Relaxed surfaces of NiTiO3 (R-3)

Miller indices refer to the conventional cell with roughly a = 5.0 Å, c = 13.8 Å. A slab's termination, or an adsorbate's site, needn't be the most stable one. Unless it was free, the lattice is the bulk crystal's, which may come from another functional.

A (01-12) slab with H2O added as an adsorbate (2 H, 16 Ni, 49 O and 16 Ti atoms), relaxed in r2SCAN+U with the first 24 atoms held:
83
Lattice="10.0839 0 0 0 10.886 0 0 0 20.7575" pbc="T T F"
O 3.407 0.079 6.246
O 8.449 0.08 6.247
O 4.308 2.741 6.152
O 9.349 2.741 6.153
O 3.406 5.523 6.247
O 8.448 5.523 6.247
O 4.307 8.184 6.153
O 9.349 8.184 6.153
Ni 2.648 3.694 6.619
Ni 7.689 3.695 6.619
Ni 2.648 9.137 6.618
Ni 7.689 9.137 6.619
Ti 4.837 1.077 6.655
Ti 9.879 1.078 6.655
Ti 4.837 6.52 6.656
Ti 9.88 6.521 6.656
O 1.025 4.957 7.145
O 6.067 4.957 7.145
O 1.025 10.401 7.145
O 6.067 10.401 7.145
O 1.578 2.095 7.248
O 6.62 2.096 7.25
O 1.578 7.539 7.248
O 6.62 7.538 7.25
Ti 2.397 0.605 8
Ti 7.442 0.608 7.995
Ni 0.064 3.372 7.996
Ni 5.082 3.381 7.978
Ti 2.399 6.043 8.006
Ti 7.437 6.053 7.995
Ni 0.053 8.821 7.972
Ni 5.093 8.82 7.977
O 4.186 1.36 8.399
O 9.229 1.354 8.397
O 4.186 6.796 8.4
O 9.224 6.801 8.395
O 3.25 4.146 8.529
O 8.323 4.148 8.487
O 3.271 9.595 8.514
O 8.312 9.594 8.51
O 1.773 0.524 9.747
O 6.797 0.517 9.737
O 6.8 5.94 9.743
O 1.765 5.954 9.752
O 0.813 3.304 9.913
O 5.895 3.337 9.855
O 0.855 8.759 9.853
O 5.896 8.752 9.855
Ti 7.721 4.053 10.219
Ni 4.978 1.296 10.282
Ni 10.04 1.335 10.286
Ti 2.559 4.032 10.264
Ni 4.976 6.716 10.285
Ni 10.032 6.739 10.267
Ti 2.642 9.507 10.259
Ti 7.685 9.514 10.254
O 3.46 2.577 11.016
O 8.493 2.55 10.967
O 3.46 8.015 11.009
O 8.502 8.02 10.998
O 4.001 5.143 11.133
O 9.048 5.167 11.053
O 4.015 10.597 11.113
O 9.054 10.604 11.105
Ni 2.394 0.973 11.64
Ni 7.419 0.975 11.615
Ti 5.237 3.612 11.574
Ni 2.391 6.408 11.642
Ni 7.439 6.417 11.618
Ti 0.2 9.035 11.593
Ti 5.245 9.025 11.593
Ti 0.147 3.601 11.793
O 1.616 4.588 12.04
O 1.63 10.034 12.01
O 6.668 10.035 12.01
O 0.742 1.929 12.141
O 5.769 1.953 12.108
O 6.734 4.554 12.08
O 0.731 7.374 12.098
O 5.778 7.361 12.099
H 7.981 4.084 13.039
O 8.883 3.868 13.444
H 8.768 3.112 14.028

A (01-12) slab with H2O added as an adsorbate (2 H, 16 Ni, 49 O and 16 Ti atoms), relaxed in r2SCAN+U with the first 24 atoms held:
83
Lattice="10.0839 0 0 0 10.886 0 0 0 20.7575" pbc="T T F"
O 3.407 0.079 6.246
O 8.449 0.08 6.247
O 4.308 2.741 6.152
O 9.349 2.741 6.153
O 3.406 5.523 6.247
O 8.448 5.523 6.247
O 4.307 8.184 6.153
O 9.349 8.184 6.153
Ni 2.648 3.694 6.619
Ni 7.689 3.695 6.619
Ni 2.648 9.137 6.618
Ni 7.689 9.137 6.619
Ti 4.837 1.077 6.655
Ti 9.879 1.078 6.655
Ti 4.837 6.52 6.656
Ti 9.88 6.521 6.656
O 1.025 4.957 7.145
O 6.067 4.957 7.145
O 1.025 10.401 7.145
O 6.067 10.401 7.145
O 1.578 2.095 7.248
O 6.62 2.096 7.25
O 1.578 7.539 7.248
O 6.62 7.538 7.25
Ti 2.394 0.603 8.015
Ti 7.442 0.607 8
Ni 0.055 3.37 7.975
Ni 5.092 3.374 7.968
Ti 2.398 6.051 7.998
Ti 7.44 6.051 7.996
Ni 0.051 8.823 7.976
Ni 5.088 8.823 7.977
O 4.188 1.363 8.397
O 9.232 1.354 8.403
O 4.187 6.8 8.399
O 9.227 6.798 8.398
O 8.319 4.147 8.512
O 3.271 4.155 8.509
O 3.262 9.595 8.51
O 8.309 9.597 8.516
O 6.808 0.525 9.749
O 1.766 5.958 9.744
O 6.811 5.952 9.743
O 1.77 0.514 9.756
O 0.844 3.302 9.867
O 5.907 3.305 9.851
O 5.898 8.749 9.858
O 0.841 8.751 9.856
Ti 2.623 4.054 10.245
Ni 4.981 1.296 10.264
Ni 10.044 1.285 10.301
Ti 7.707 4.069 10.257
Ni 4.987 6.742 10.276
Ni 10.028 6.74 10.278
Ti 2.633 9.523 10.264
Ti 7.678 9.511 10.261
O 3.473 2.586 10.959
O 8.495 2.571 11.028
O 3.458 8.017 11.01
O 8.493 8.018 11.008
O 4.018 5.152 11.109
O 9.059 5.154 11.113
O 4.038 10.583 11.064
O 9.047 10.601 11.125
Ti 5.236 3.633 11.55
Ni 7.408 0.981 11.648
Ti 0.205 3.579 11.621
Ni 2.385 6.421 11.635
Ni 7.432 6.421 11.635
Ti 0.198 9.029 11.6
Ti 5.235 9.028 11.598
Ni 2.451 0.968 11.763
O 1.639 4.582 12.017
O 6.672 4.59 12.007
O 1.635 10.005 12.008
O 6.656 10.043 12.017
O 0.73 1.931 12.131
O 0.719 7.359 12.102
O 5.772 7.364 12.103
O 5.712 1.932 12.158
H 4.471 1.369 13.102
O 3.578 1.087 13.475
H 3.295 1.744 14.118

A (01-12) slab with H2O added as an adsorbate (2 H, 16 Ni, 49 O and 16 Ti atoms), relaxed in r2SCAN+U with the first 24 atoms held:
83
Lattice="10.0839 0 0 0 10.886 0 0 0 20.7575" pbc="T T F"
O 3.407 0.079 6.246
O 8.449 0.08 6.247
O 4.308 2.741 6.152
O 9.349 2.741 6.153
O 3.406 5.523 6.247
O 8.448 5.523 6.247
O 4.307 8.184 6.153
O 9.349 8.184 6.153
Ni 2.648 3.694 6.619
Ni 7.689 3.695 6.619
Ni 2.648 9.137 6.618
Ni 7.689 9.137 6.619
Ti 4.837 1.077 6.655
Ti 9.879 1.078 6.655
Ti 4.837 6.52 6.656
Ti 9.88 6.521 6.656
O 1.025 4.957 7.145
O 6.067 4.957 7.145
O 1.025 10.401 7.145
O 6.067 10.401 7.145
O 1.578 2.095 7.248
O 6.62 2.096 7.25
O 1.578 7.539 7.248
O 6.62 7.538 7.25
Ti 2.394 0.598 7.997
Ti 7.447 0.583 8.014
Ni 0.053 3.368 7.968
Ni 5.097 3.369 7.962
Ti 2.404 6.063 7.987
Ti 7.438 6.055 7.995
Ni 0.028 8.839 7.986
Ni 5.094 8.828 7.987
O 4.181 1.376 8.394
O 9.232 1.364 8.4
O 4.181 6.792 8.396
O 9.228 6.792 8.398
O 3.268 4.139 8.521
O 8.317 4.136 8.52
O 3.267 9.603 8.498
O 8.281 9.611 8.525
O 1.771 0.542 9.74
O 6.82 5.936 9.748
O 1.781 5.953 9.75
O 6.79 0.533 9.753
O 5.845 8.723 9.848
O 0.876 8.78 9.829
O 0.849 3.311 9.869
O 5.879 3.303 9.887
Ni 4.991 1.307 10.239
Ti 2.584 4.076 10.231
Ni 10.027 1.271 10.277
Ti 7.709 4.076 10.257
Ni 10.026 6.753 10.279
Ni 5.032 6.865 10.286
Ti 7.504 9.425 10.267
Ti 2.702 9.518 10.267
O 8.501 2.578 11.03
O 3.477 8.027 11.041
O 8.495 8.01 10.977
O 3.483 2.622 11.053
O 9.056 5.149 11.119
O 4.044 5.186 11.094
O 9.057 10.595 11.102
O 4.024 10.655 11.055
Ti 5.174 3.752 11.526
Ti 0.187 9.082 11.535
Ni 7.51 0.912 11.612
Ni 2.395 0.982 11.618
Ti 0.2 3.584 11.632
Ni 7.451 6.43 11.64
Ni 2.372 6.463 11.646
O 1.63 4.605 12.002
O 6.654 4.578 12.032
Ti 5.123 9.046 12.011
O 1.657 10.034 12.005
O 6.676 10.033 12.005
O 0.742 1.933 12.115
O 0.706 7.399 12.076
O 5.824 7.363 12.112
O 5.801 1.881 12.192
H 5.325 1.293 12.791
H 3.283 9.551 13.494
O 4.235 9.402 13.577

A (01-12) slab with NH3 added as an adsorbate (3 H, 1 N, 16 Ni, 48 O and 16 Ti atoms), relaxed in r2SCAN+U with the first 24 atoms held:
84
Lattice="10.0839 0 0 0 10.886 0 0 0 20.7575" pbc="T T F"
O 3.407 0.079 6.246
O 8.449 0.08 6.247
O 4.308 2.741 6.152
O 9.349 2.741 6.153
O 3.406 5.523 6.247
O 8.448 5.523 6.247
O 4.307 8.184 6.153
O 9.349 8.184 6.153
Ni 2.648 3.694 6.619
Ni 7.689 3.695 6.619
Ni 2.648 9.137 6.618
Ni 7.689 9.137 6.619
Ti 4.837 1.077 6.655
Ti 9.879 1.078 6.655
Ti 4.837 6.52 6.656
Ti 9.88 6.521 6.656
O 1.025 4.957 7.145
O 6.067 4.957 7.145
O 1.025 10.401 7.145
O 6.067 10.401 7.145
O 1.578 2.095 7.248
O 6.62 2.096 7.25
O 1.578 7.539 7.248
O 6.62 7.538 7.25
Ti 2.397 0.607 7.999
Ti 7.44 0.608 7.995
Ni 0.054 3.379 7.976
Ni 5.088 3.379 7.974
Ti 2.395 6.048 8.019
Ti 7.442 6.051 7.999
Ni 0.055 8.815 7.974
Ni 5.091 8.817 7.97
O 4.185 1.357 8.398
O 9.228 1.356 8.397
O 4.189 6.802 8.4
O 9.231 6.796 8.402
O 3.264 4.155 8.518
O 8.313 4.153 8.514
O 3.271 9.598 8.51
O 8.318 9.594 8.509
O 1.762 0.515 9.743
O 6.807 0.513 9.74
O 6.803 5.959 9.746
O 5.901 3.302 9.848
O 1.774 5.959 9.763
O 5.902 8.751 9.847
O 0.845 3.31 9.858
O 0.848 8.748 9.862
Ti 2.63 9.497 10.25
Ni 4.982 1.29 10.276
Ni 10.026 1.294 10.276
Ti 2.634 4.09 10.273
Ti 7.683 4.069 10.256
Ni 4.975 6.732 10.281
Ni 10.04 6.731 10.296
Ti 7.694 9.511 10.25
O 3.456 2.576 11.009
O 8.493 2.573 11.006
O 3.472 8.028 10.974
O 8.489 8.015 11.003
O 4.034 5.137 11.101
O 9.05 5.155 11.12
O 4.012 10.597 11.11
O 9.053 10.6 11.111
Ni 2.385 0.975 11.631
Ni 7.428 0.976 11.632
Ti 0.195 3.58 11.596
Ti 5.242 3.578 11.579
Ni 7.417 6.422 11.637
Ti 0.195 9.035 11.604
Ti 5.241 9.057 11.561
Ni 2.418 6.427 11.783
O 1.627 4.557 12.028
O 6.661 4.592 12.016
O 1.638 10.022 12.021
O 6.672 10.035 12.006
O 0.718 1.913 12.106
O 5.767 1.917 12.105
O 0.685 7.38 12.129
O 5.746 7.376 12.137
H 4.291 6.767 13.404
N 3.294 6.644 13.61
H 2.953 7.452 14.119
H 3.165 5.829 14.197

A (01-12) slab with NH3 added as an adsorbate (3 H, 1 N, 16 Ni, 48 O and 16 Ti atoms), relaxed in r2SCAN+U with the first 24 atoms held:
84
Lattice="10.0839 0 0 0 10.886 0 0 0 20.7575" pbc="T T F"
O 3.407 0.079 6.246
O 8.449 0.08 6.247
O 4.308 2.741 6.152
O 9.349 2.741 6.153
O 3.406 5.523 6.247
O 8.448 5.523 6.247
O 4.307 8.184 6.153
O 9.349 8.184 6.153
Ni 2.648 3.694 6.619
Ni 7.689 3.695 6.619
Ni 2.648 9.137 6.618
Ni 7.689 9.137 6.619
Ti 4.837 1.077 6.655
Ti 9.879 1.078 6.655
Ti 4.837 6.52 6.656
Ti 9.88 6.521 6.656
O 1.025 4.957 7.145
O 6.067 4.957 7.145
O 1.025 10.401 7.145
O 6.067 10.401 7.145
O 1.578 2.095 7.248
O 6.62 2.096 7.25
O 1.578 7.539 7.248
O 6.62 7.538 7.25
Ti 2.406 0.589 8.007
Ti 7.435 0.616 7.991
Ni 0.055 3.377 7.972
Ni 5.092 3.377 7.978
Ti 2.395 6.049 8.002
Ti 7.446 6.053 7.992
Ni 0.071 8.809 7.976
Ni 5.066 8.834 7.981
O 4.19 1.355 8.401
O 9.219 1.356 8.396
O 4.188 6.804 8.402
O 9.226 6.795 8.395
O 3.273 4.151 8.514
O 8.313 4.153 8.509
O 3.238 9.605 8.536
O 8.332 9.586 8.481
O 1.779 5.961 9.747
O 6.807 5.975 9.743
O 1.754 0.503 9.756
O 6.803 0.477 9.756
O 0.807 8.706 9.849
O 0.858 3.311 9.856
O 5.902 3.32 9.854
O 5.894 8.804 9.853
Ti 7.759 9.511 10.201
Ni 4.971 1.264 10.295
Ni 10.035 1.302 10.269
Ti 2.643 4.06 10.257
Ti 7.692 4.09 10.256
Ni 4.984 6.713 10.269
Ni 10.05 6.817 10.29
Ti 2.427 9.467 10.261
O 3.464 2.571 11.012
O 8.506 2.589 10.995
O 3.463 8.033 11.017
O 8.494 8.016 11.013
O 9.043 10.619 11.046
O 4.017 5.157 11.113
O 9.061 5.172 11.107
O 4.004 10.595 11.165
Ti 5.135 9.019 11.514
Ni 7.451 1 11.616
Ti 0.203 3.598 11.596
Ti 5.251 3.587 11.589
Ni 2.392 6.417 11.638
Ni 7.425 6.433 11.635
Ni 2.392 0.951 11.653
O 1.636 4.588 12.012
O 6.667 4.606 12.011
Ti 0.053 9.032 11.992
O 1.583 10.02 12.016
O 0.728 1.933 12.105
O 5.788 1.926 12.096
O 0.746 7.369 12.129
O 5.771 7.425 12.104
O 6.725 10.021 12.159
H 7.41 9.656 12.803
N 9.022 9.341 13.616
H 9.219 10.203 14.116
H 8.989 8.596 14.306

A (01-12) slab with NH3 added as an adsorbate (3 H, 1 N, 16 Ni, 48 O and 16 Ti atoms, net moment 2 μB), relaxed in r2SCAN+U with the first 24 atoms held:
84
Lattice="10.0839 0 0 0 10.886 0 0 0 20.7575" pbc="T T F"
O 3.407 0.079 6.246
O 8.449 0.08 6.247
O 4.308 2.741 6.152
O 9.349 2.741 6.153
O 3.406 5.523 6.247
O 8.448 5.523 6.247
O 4.307 8.184 6.153
O 9.349 8.184 6.153
Ni 2.648 3.694 6.619
Ni 7.689 3.695 6.619
Ni 2.648 9.137 6.618
Ni 7.689 9.137 6.619
Ti 4.837 1.077 6.655
Ti 9.879 1.078 6.655
Ti 4.837 6.52 6.656
Ti 9.88 6.521 6.656
O 1.025 4.957 7.145
O 6.067 4.957 7.145
O 1.025 10.401 7.145
O 6.067 10.401 7.145
O 1.578 2.095 7.248
O 6.62 2.096 7.25
O 1.578 7.539 7.248
O 6.62 7.538 7.25
Ti 2.397 0.601 8.005
Ti 7.443 0.61 7.991
Ni 0.063 3.374 7.973
Ni 5.101 3.374 7.983
Ti 2.395 6.044 8.008
Ti 7.445 6.053 7.998
Ni 0.049 8.813 7.982
Ni 5.075 8.824 7.967
O 4.184 1.353 8.401
O 9.228 1.358 8.4
O 4.183 6.8 8.392
O 9.236 6.799 8.401
O 3.266 4.157 8.502
O 8.33 4.154 8.501
O 3.246 9.595 8.519
O 8.315 9.602 8.498
O 1.746 0.506 9.748
O 6.795 0.503 9.732
O 6.811 5.942 9.743
O 5.968 3.245 9.848
O 0.875 3.324 9.845
O 1.791 6.024 9.787
O 5.861 8.745 9.842
O 0.796 8.725 9.904
Ti 7.711 4.066 10.242
Ti 7.653 9.512 10.226
Ni 4.979 1.249 10.282
Ni 10.033 1.312 10.284
Ti 2.725 4.065 10.285
Ni 4.979 6.714 10.264
Ni 10.002 6.795 10.334
Ti 2.566 9.474 10.258
O 8.409 8.013 10.928
O 3.47 2.537 11.029
O 8.544 2.587 11.006
O 4.196 5.012 10.969
O 3.393 7.96 10.953
O 9.07 5.171 11.108
O 3.993 10.55 11.112
O 9.008 10.638 11.123
Ni 2.384 0.957 11.639
Ni 7.44 0.967 11.628
Ti 5.311 3.536 11.584
Ti 0.234 3.63 11.558
Ni 2.361 6.441 11.552
Ni 7.403 6.417 11.642
Ti 5.217 9.046 11.561
Ti 0.115 9.093 11.661
O 6.714 4.555 12.03
O 1.684 4.686 11.956
O 1.638 10.021 12.026
O 6.647 10.002 12.001
O 5.775 1.849 12.105
O 0.767 1.99 12.125
O 5.691 7.35 12.126
O 0.388 7.505 12.325
H 4.044 6.807 13.238
N 3.024 6.708 13.309
H 2.597 7.555 13.672
H 2.767 5.927 13.904

A (01-12) slab with NH3 added as an adsorbate (3 H, 1 N, 16 Ni, 48 O and 16 Ti atoms), relaxed in r2SCAN+U with the first 24 atoms held:
84
Lattice="10.0839 0 0 0 10.886 0 0 0 20.7575" pbc="T T F"
O 3.407 0.079 6.246
O 8.449 0.08 6.247
O 4.308 2.741 6.152
O 9.349 2.741 6.153
O 3.406 5.523 6.247
O 8.448 5.523 6.247
O 4.307 8.184 6.153
O 9.349 8.184 6.153
Ni 2.648 3.694 6.619
Ni 7.689 3.695 6.619
Ni 2.648 9.137 6.618
Ni 7.689 9.137 6.619
Ti 4.837 1.077 6.655
Ti 9.879 1.078 6.655
Ti 4.837 6.52 6.656
Ti 9.88 6.521 6.656
O 1.025 4.957 7.145
O 6.067 4.957 7.145
O 1.025 10.401 7.145
O 6.067 10.401 7.145
O 1.578 2.095 7.248
O 6.62 2.096 7.25
O 1.578 7.539 7.248
O 6.62 7.538 7.25
Ti 2.398 0.601 8.003
Ti 7.438 0.607 7.996
Ni 0.052 3.377 7.972
Ni 5.095 3.376 7.975
Ti 2.397 6.05 7.998
Ti 7.443 6.053 7.995
Ni 0.058 8.818 7.994
Ni 5.086 8.824 7.977
O 4.185 1.354 8.398
O 9.225 1.359 8.395
O 4.186 6.799 8.399
O 9.229 6.798 8.4
O 3.272 4.149 8.511
O 8.313 4.152 8.511
O 3.255 9.591 8.521
O 8.316 9.59 8.502
O 1.758 0.509 9.749
O 6.797 0.509 9.738
O 1.77 5.958 9.744
O 6.807 5.965 9.742
O 5.9 8.772 9.847
O 0.854 3.308 9.856
O 5.898 3.316 9.855
O 0.818 8.744 9.896
Ti 2.559 9.472 10.25
Ti 7.72 9.506 10.247
Ni 4.971 1.275 10.283
Ni 10.029 1.296 10.271
Ti 2.641 4.061 10.252
Ti 7.687 4.078 10.255
Ni 4.983 6.742 10.28
Ni 10.042 6.778 10.288
O 3.458 2.571 11.005
O 8.501 2.583 11.003
O 3.456 8.016 11
O 8.5 8.01 11.023
O 4.016 5.153 11.108
O 9.06 5.163 11.11
O 3.992 10.59 11.119
O 9.048 10.619 11.067
Ni 2.388 0.965 11.635
Ni 7.424 0.985 11.606
Ti 0.201 3.593 11.592
Ti 5.245 3.59 11.588
Ni 2.406 6.408 11.631
Ni 7.417 6.424 11.629
Ti 5.231 9.059 11.563
Ti 0.165 9.028 11.788
O 1.634 4.584 12.012
O 6.668 4.596 12.014
O 1.622 10.032 12.044
O 6.689 10.031 12.041
O 0.722 1.927 12.116
O 5.769 1.927 12.105
O 0.763 7.36 12.133
O 5.762 7.396 12.106
H 8.122 9.529 13.319
N 9.092 9.408 13.635
H 9.395 10.278 14.059
H 9.13 8.681 14.339

A (01-12) slab (16 Ni, 48 O and 16 Ti atoms), relaxed in r2SCAN+U with the first 24 atoms held:
80
Lattice="10.0839 0 0 0 10.886 0 0 0 20.7575" pbc="T T F"
O 3.407 0.079 6.246
O 8.449 0.08 6.247
O 4.308 2.741 6.152
O 9.349 2.741 6.153
O 3.406 5.523 6.247
O 8.448 5.523 6.247
O 4.307 8.184 6.153
O 9.349 8.184 6.153
Ni 2.648 3.694 6.619
Ni 7.689 3.695 6.619
Ni 2.648 9.137 6.618
Ni 7.689 9.137 6.619
Ti 4.837 1.077 6.655
Ti 9.879 1.078 6.655
Ti 4.837 6.52 6.656
Ti 9.88 6.521 6.656
O 1.025 4.957 7.145
O 6.067 4.957 7.145
O 1.025 10.401 7.145
O 6.067 10.401 7.145
O 1.578 2.095 7.248
O 6.62 2.096 7.25
O 1.578 7.539 7.248
O 6.62 7.538 7.25
Ti 2.398 0.606 8
Ti 7.44 0.607 7.999
Ni 0.051 3.377 7.976
Ni 5.093 3.377 7.976
Ti 2.398 6.049 8
Ti 7.44 6.049 8
Ni 0.051 8.82 7.976
Ni 5.093 8.82 7.976
O 4.186 1.356 8.398
O 9.228 1.356 8.398
O 4.186 6.799 8.399
O 9.229 6.798 8.399
O 3.269 4.151 8.513
O 8.311 4.151 8.513
O 3.269 9.594 8.512
O 8.31 9.592 8.513
O 1.766 0.518 9.744
O 6.807 0.519 9.744
O 1.765 5.962 9.744
O 6.808 5.961 9.745
O 0.847 3.314 9.859
O 5.89 3.312 9.859
O 0.848 8.757 9.859
O 5.89 8.756 9.859
Ni 4.983 1.292 10.281
Ni 10.026 1.293 10.281
Ti 2.636 4.063 10.258
Ti 7.678 4.064 10.258
Ni 4.984 6.736 10.281
Ni 10.025 6.737 10.283
Ti 2.637 9.504 10.256
Ti 7.679 9.506 10.258
O 3.457 2.573 11.006
O 8.498 2.574 11.008
O 3.456 8.015 11.006
O 8.498 8.017 11.011
O 4.01 5.155 11.11
O 9.051 5.155 11.113
O 4.009 10.597 11.111
O 9.051 10.598 11.11
Ni 2.386 0.975 11.638
Ni 7.429 0.975 11.638
Ti 0.197 3.592 11.602
Ti 5.239 3.591 11.601
Ni 2.386 6.417 11.638
Ni 7.429 6.418 11.64
Ti 0.198 9.036 11.602
Ti 5.24 9.035 11.602
O 1.628 4.589 12.011
O 6.669 4.59 12.011
O 1.626 10.034 12.011
O 6.671 10.033 12.011
O 0.726 1.928 12.104
O 5.769 1.928 12.104
O 0.728 7.372 12.103
O 5.768 7.371 12.106
